Relaxed surfaces of Y5SbTe4 (I4/m)

Miller indices refer to the conventional cell with roughly a = 9.7 Å, c = 6.1 Å. A slab's termination, or an adsorbate's site, needn't be the most stable one. Unless it was free, the lattice is the bulk crystal's, which may come from another functional.

A (001) slab (4 Sb, 16 Te and 20 Y atoms), relaxed in r2SCAN+rVV10:
40
Lattice="9.726 0 0 0 9.726 0 0 0 24.5154" pbc="T T F"
Te 6.794 0.95 7.294
Te 0.95 2.932 7.294
Te 8.776 6.794 7.294
Te 2.932 8.776 7.294
Sb 4.863 4.863 7.384
Y 0 0 7.927
Y 3.889 2.009 7.905
Y 7.717 3.889 7.905
Y 2.009 5.837 7.905
Y 5.837 7.717 7.905
Y 6.88 0.972 10.412
Y 0.972 2.846 10.412
Y 8.754 6.88 10.412
Y 2.846 8.754 10.412
Y 4.863 4.863 10.507
Sb 0 0 10.896
Te 3.913 1.914 10.908
Te 7.812 3.913 10.908
Te 1.914 5.812 10.908
Te 5.812 7.812 10.908
Te 6.777 0.949 13.608
Te 0.949 2.949 13.608
Sb 4.863 4.863 13.62
Te 8.776 6.777 13.608
Te 2.949 8.776 13.608
Y 0 0 14.009
Y 3.891 2.017 14.103
Y 7.709 3.891 14.103
Y 2.017 5.835 14.103
Y 5.835 7.709 14.103
Y 6.872 0.974 16.61
Y 0.974 2.854 16.61
Y 4.863 4.863 16.588
Y 8.752 6.872 16.61
Y 2.854 8.752 16.61
Sb 0 0 17.132
Te 3.913 1.931 17.222
Te 7.795 3.913 17.222
Te 1.931 5.813 17.222
Te 5.813 7.795 17.222

A (001) slab with SbTe4Y3 beyond the crystal's formula (8 Sb, 32 Te and 38 Y atoms), relaxed in r2SCAN+rVV10:
78
Lattice="9.726 0 0 0 19.4519 0 0 0 24.5154" pbc="T T F"
Te 6.811 0.921 7.334
Te 0.966 2.909 7.31
Te 2.928 18.482 7.313
Te 0.929 12.678 7.397
Sb 4.836 14.614 7.403
Te 8.775 16.557 7.374
Sb 4.889 4.782 7.473
Te 8.869 6.746 7.455
Te 2.857 8.82 7.453
Te 6.803 10.785 7.464
Y 2.091 5.795 7.837
Y 3.887 1.939 7.917
Y 7.718 3.859 7.869
Y 9.676 9.721 7.891
Y 3.9 11.766 7.882
Y 7.693 13.707 7.917
Y 1.994 15.596 7.943
Y 5.826 17.448 7.945
Y 0.02 19.443 7.957
Y 0.99 2.814 10.433
Y 6.89 0.944 10.461
Y 4.889 4.862 10.538
Y 8.742 6.873 10.515
Y 2.881 8.759 10.523
Y 6.836 10.689 10.543
Y 0.959 12.619 10.53
Y 2.845 18.475 10.457
Y 4.856 14.626 10.552
Y 8.742 16.616 10.551
Te 5.821 7.796 10.728
Te 1.929 5.801 10.839
Sb 0 9.738 10.845
Te 3.928 1.905 10.913
Te 7.825 3.892 10.866
Te 3.898 11.674 10.857
Te 7.783 13.648 10.885
Te 1.91 15.557 10.914
Te 5.804 17.542 10.918
Sb 0.005 19.448 10.915
Te 6.764 0.971 13.649
Te 0.935 2.958 13.602
Sb 4.858 4.867 13.601
Te 8.785 6.773 13.598
Te 2.953 8.758 13.602
Te 6.806 10.667 13.63
Te 0.965 12.64 13.658
Sb 4.862 14.577 13.67
Te 2.934 18.514 13.677
Te 8.768 16.519 13.787
Y 9.7 0.001 13.978
Y 5.847 7.699 13.964
Y 0.007 9.688 13.963
Y 3.904 11.696 13.985
Y 7.753 13.626 13.973
Y 1.982 15.556 13.992
Y 5.847 17.442 14
Y 3.873 2.049 14.082
Y 7.699 3.919 14.054
Y 2.018 5.84 14.059
Y 6.871 1.004 16.647
Y 0.976 2.924 16.598
Y 4.843 4.872 16.558
Y 8.763 6.866 16.571
Y 2.869 8.719 16.572
Y 6.896 10.608 16.598
Y 0.963 12.549 16.634
Y 4.913 14.594 16.625
Y 2.772 18.52 16.679
Sb 9.7 0.081 17.043
Te 5.814 7.758 17.142
Sb 0.027 9.701 17.113
Te 3.934 11.637 17.119
Te 7.786 13.53 17.051
Te 2.006 15.495 17.063
Te 5.72 17.569 17.06
Te 3.897 1.954 17.205
Te 7.778 3.942 17.182
Te 1.935 5.833 17.203

A (001) slab with Te8Y2 beyond the crystal's formula (6 Sb, 32 Te and 32 Y atoms), relaxed in r2SCAN+rVV10:
70
Lattice="13.7546 0 0 0 13.7546 0 0 0 24.5154" pbc="T T F"
Sb 6.877 0 7.511
Te 2.779 1.365 7.542
Te 12.319 2.654 7.514
Te 1.435 11.101 7.514
Te 10.976 12.39 7.542
Te 8.24 4.108 7.604
Te 4.22 5.442 7.594
Te 9.534 8.312 7.594
Te 5.515 9.647 7.604
Y 0 0 7.831
Y 6.877 6.877 7.822
Y 9.594 1.37 7.856
Y 5.514 2.731 7.874
Y 8.241 11.024 7.874
Y 4.161 12.385 7.856
Y 12.423 2.734 10.51
Y 1.332 11.02 10.51
Y 2.684 1.382 10.628
Te 1.379 4.166 10.61
Y 4.132 5.544 10.62
Y 9.623 8.21 10.62
Te 12.376 9.589 10.61
Y 11.07 12.373 10.628
Y 6.877 0 10.671
Y 8.268 4.174 10.727
Te 11.037 5.495 10.69
Sb 6.877 6.877 10.748
Te 2.717 8.26 10.69
Y 5.487 9.581 10.727
Sb 0 0 10.793
Te 9.637 1.388 10.824
Te 4.118 12.367 10.824
Te 5.491 2.76 10.869
Y 0 6.877 10.863
Te 8.264 10.994 10.869
Te 12.368 2.76 13.647
Te 1.387 10.994 13.647
Sb 6.877 0 13.722
Te 2.759 1.388 13.691
Y 6.877 6.877 13.653
Te 10.995 12.367 13.691
Y 0 0 13.844
Y 1.391 4.174 13.789
Te 4.16 5.495 13.825
Sb 0 6.877 13.768
Te 9.594 8.26 13.825
Y 12.364 9.581 13.789
Y 9.562 1.382 13.888
Te 8.256 4.166 13.905
Y 11.009 5.544 13.896
Y 2.746 8.21 13.896
Te 5.498 9.589 13.905
Y 4.193 12.373 13.888
Y 5.546 2.734 14.005
Y 8.209 11.02 14.005
Y 12.391 2.731 16.641
Y 1.364 11.024 16.641
Y 6.877 0 16.684
Y 2.717 1.37 16.659
Y 0 6.877 16.693
Y 11.038 12.385 16.659
Te 1.362 4.108 16.911
Te 11.098 5.442 16.921
Te 2.657 8.312 16.921
Te 12.392 9.647 16.911
Sb 0 0 17.004
Te 9.656 1.365 16.974
Te 5.442 2.654 17.001
Te 8.313 11.101 17.001
Te 4.099 12.39 16.974

A (001) slab with Te8Y4 beyond the crystal's formula (6 Sb, 32 Te and 34 Y atoms), relaxed in r2SCAN+rVV10:
72
Lattice="13.7546 0 0 0 13.7546 0 0 0 24.5154" pbc="T T F"
Te 4.115 5.563 7.448
Te 5.66 9.7 7.427
Sb 6.878 0.015 7.487
Te 2.765 1.309 7.477
Te 12.342 2.595 7.501
Te 8.195 4.099 7.539
Te 1.478 10.924 7.466
Te 11.016 12.39 7.523
Te 9.558 8.341 7.574
Y 6.94 6.871 7.832
Y 9.591 1.364 7.857
Y 5.484 2.705 7.881
Y 3.109 8.398 7.948
Y 8.318 11.088 7.925
Y 4.2 12.387 7.934
Y 0.014 13.702 7.865
Y 12.455 2.721 10.502
Y 2.685 1.351 10.57
Te 1.399 4.16 10.645
Y 4.172 5.559 10.571
Y 9.633 8.221 10.614
Y 5.474 9.581 10.634
Y 1.381 11.016 10.576
Y 11.067 12.36 10.619
Y 6.864 0.016 10.652
Y 8.233 4.179 10.676
Te 11.023 5.476 10.687
Sb 6.899 6.895 10.734
Te 12.396 9.585 10.654
Te 9.637 1.395 10.824
Te 5.47 2.764 10.844
Sb -0.001 13.73 10.807
Y 13.728 6.849 10.896
Te 2.711 8.246 10.871
Te 8.259 11 10.899
Te 4.136 12.37 10.885
Te 2.741 1.384 13.63
Te 12.373 2.755 13.616
Te 4.167 5.509 13.645
Y 6.903 6.906 13.619
Sb 6.878 0.024 13.709
Te 1.407 10.991 13.672
Te 10.995 12.36 13.691
Sb 13.732 6.859 13.782
Te 9.609 8.279 13.828
Y 12.399 9.576 13.839
Y 9.565 1.394 13.896
Y 5.496 2.739 13.939
Y 1.403 4.174 13.882
Te 8.236 4.169 13.861
Y 10.999 5.534 13.902
Y 2.705 8.196 13.944
Te 5.478 9.595 13.87
Y 4.192 12.403 13.946
Y 0.013 13.739 13.863
Y 8.176 11.034 14.013
Y 2.677 1.367 16.581
Y 12.314 2.667 16.59
Y 3.768 5.357 16.567
Y 1.393 11.05 16.635
Y 6.863 0.053 16.65
Y 13.692 6.884 16.683
Y 11.041 12.39 16.658
Te 11.074 5.414 16.942
Te 9.615 1.365 16.992
Te 5.399 2.83 17.049
Te 12.437 9.656 16.977
Te 8.29 11.159 17.015
Te 4.112 12.446 17.038
Sb 0 13.739 17.029
Te 1.218 4.054 17.089
Te 2.763 8.191 17.067

A (001) slab with Te8Y6 beyond the crystal's formula (6 Sb, 32 Te and 36 Y atoms), relaxed in r2SCAN+rVV10:
74
Lattice="9.726 0 0 0 19.4519 0 0 0 24.5154" pbc="T T F"
Te 1.133 2.929 7.414
Te 0.969 12.694 7.377
Sb 4.869 14.626 7.395
Te 8.818 16.593 7.418
Te 6.809 0.947 7.534
Te 8.94 6.85 7.503
Te 2.951 8.797 7.464
Te 6.849 10.807 7.47
Te 2.956 18.516 7.452
Y 0.023 0.052 7.934
Y 2.012 5.848 7.88
Y 0.018 9.747 7.885
Y 3.938 11.778 7.886
Y 7.733 13.729 7.929
Y 3.965 1.929 8.007
Y 2.027 15.576 7.957
Y 5.864 17.449 7.962
Y 0.953 2.882 10.526
Y 8.733 6.869 10.499
Y 2.886 8.782 10.547
Y 6.848 10.683 10.546
Y 0.977 12.636 10.521
Te 7.77 3.912 10.639
Y 4.836 4.84 10.644
Y 4.877 14.617 10.553
Y 8.77 16.588 10.594
Y 2.877 18.45 10.587
Y 6.889 0.977 10.67
Te 5.803 7.776 10.675
Te 1.908 5.843 10.829
Sb 0.002 9.747 10.841
Sb 0.023 0.004 10.879
Te 3.909 1.89 10.938
Te 3.913 11.685 10.863
Te 7.797 13.641 10.893
Te 1.935 15.542 10.912
Te 5.846 17.531 10.93
Te 0.954 2.973 13.577
Sb 4.84 4.859 13.637
Te 8.743 6.784 13.586
Te 2.928 8.773 13.604
Te 6.792 10.674 13.623
Te 0.95 12.63 13.652
Sb 4.861 14.568 13.674
Te 2.955 18.472 13.687
Y 7.7 3.886 13.846
Te 8.786 16.539 13.841
Y 0.027 0.023 13.871
Te 6.819 0.951 13.876
Y 1.986 5.865 13.928
Y 5.819 7.727 13.921
Y 3.91 1.981 13.99
Y 9.712 9.698 13.963
Y 3.886 11.679 13.995
Y 7.741 13.632 13.97
Y 1.977 15.533 13.968
Y 5.856 17.446 14.017
Y 0.898 2.934 16.509
Y 4.84 4.811 16.582
Y 8.725 6.866 16.554
Y 2.836 8.739 16.559
Y 6.856 10.586 16.586
Y 0.925 12.537 16.629
Y 4.845 14.568 16.63
Y 2.851 18.466 16.636
Te 7.78 3.916 16.981
Te 7.74 13.507 17.046
Te 5.649 17.465 17.012
Te 3.73 1.934 17.102
Te 1.907 5.799 17.063
Te 5.771 7.722 17.098
Sb 9.72 9.689 17.12
Te 3.894 11.621 17.138
Te 1.912 15.518 17.052

A (001) slab with Te8Y6 beyond the crystal's formula (6 Sb, 32 Te and 36 Y atoms), relaxed in r2SCAN+rVV10:
74
Lattice="9.726 0 0 0 19.4519 0 0 0 24.5154" pbc="T T F"
Te 6.827 10.73 7.248
Te 0.88 2.974 7.44
Te 8.784 6.853 7.373
Te 2.828 18.738 7.428
Te 6.785 1.137 7.485
Sb 4.824 4.984 7.476
Te 2.927 8.761 7.509
Te 1.056 12.588 7.461
Te 8.563 16.475 7.492
Y 9.623 19.369 7.817
Y 3.87 2.122 7.857
Y 7.68 4.05 7.934
Y 7.904 13.567 7.921
Y 1.955 5.862 8.016
Y 5.869 7.817 7.98
Y 9.71 9.733 7.979
Y 3.938 11.582 7.972
Y 6.86 10.686 10.419
Y 2.882 18.449 10.42
Y 1.022 12.566 10.542
Y 8.776 16.572 10.476
Y 6.82 0.94 10.567
Y 0.937 2.918 10.579
Y 4.853 4.918 10.63
Y 8.743 6.892 10.568
Y 4.904 14.537 10.583
Te 1.983 15.522 10.619
Y 2.844 8.748 10.659
Te 5.816 17.487 10.706
Sb 0.002 0.012 10.777
Te 3.883 1.951 10.825
Te 7.764 3.922 10.889
Sb 9.717 9.736 10.934
Te 3.929 11.611 10.915
Te 7.843 13.607 10.9
Te 1.906 5.837 10.991
Te 5.808 7.825 10.957
Te 2.957 18.478 13.525
Te 6.825 0.941 13.627
Te 6.746 10.708 13.615
Te 0.934 12.704 13.6
Sb 4.872 14.579 13.581
Te 8.781 16.49 13.558
Te 0.98 2.912 13.69
Sb 4.861 4.851 13.739
Te 8.773 6.828 13.81
Y 3.926 1.945 13.936
Y 7.769 3.923 13.949
Te 2.88 8.793 13.896
Y 9.685 9.778 13.933
Y 2.019 15.567 13.857
Y 5.846 17.423 13.947
Y 0.01 19.397 13.885
Y 5.813 7.743 14.039
Y 3.841 11.749 13.974
Y 1.981 5.866 14.096
Y 7.729 13.629 14.096
Y 0.925 12.733 16.543
Y 4.879 14.582 16.537
Y 8.72 16.498 16.535
Y 2.908 18.452 16.499
Y 6.909 0.813 16.582
Y 6.685 10.748 16.594
Y 0.993 2.741 16.658
Y 4.966 4.946 16.699
Te 7.804 3.726 17.031
Te 6.026 7.84 17.024
Te 1.936 15.554 17.007
Sb 0.039 19.331 17.04
Te 3.983 1.889 17.076
Te 2.035 5.577 17.087
Te 3.807 11.727 17.054
Te 5.805 17.462 17.142
Te 7.762 13.585 17.267
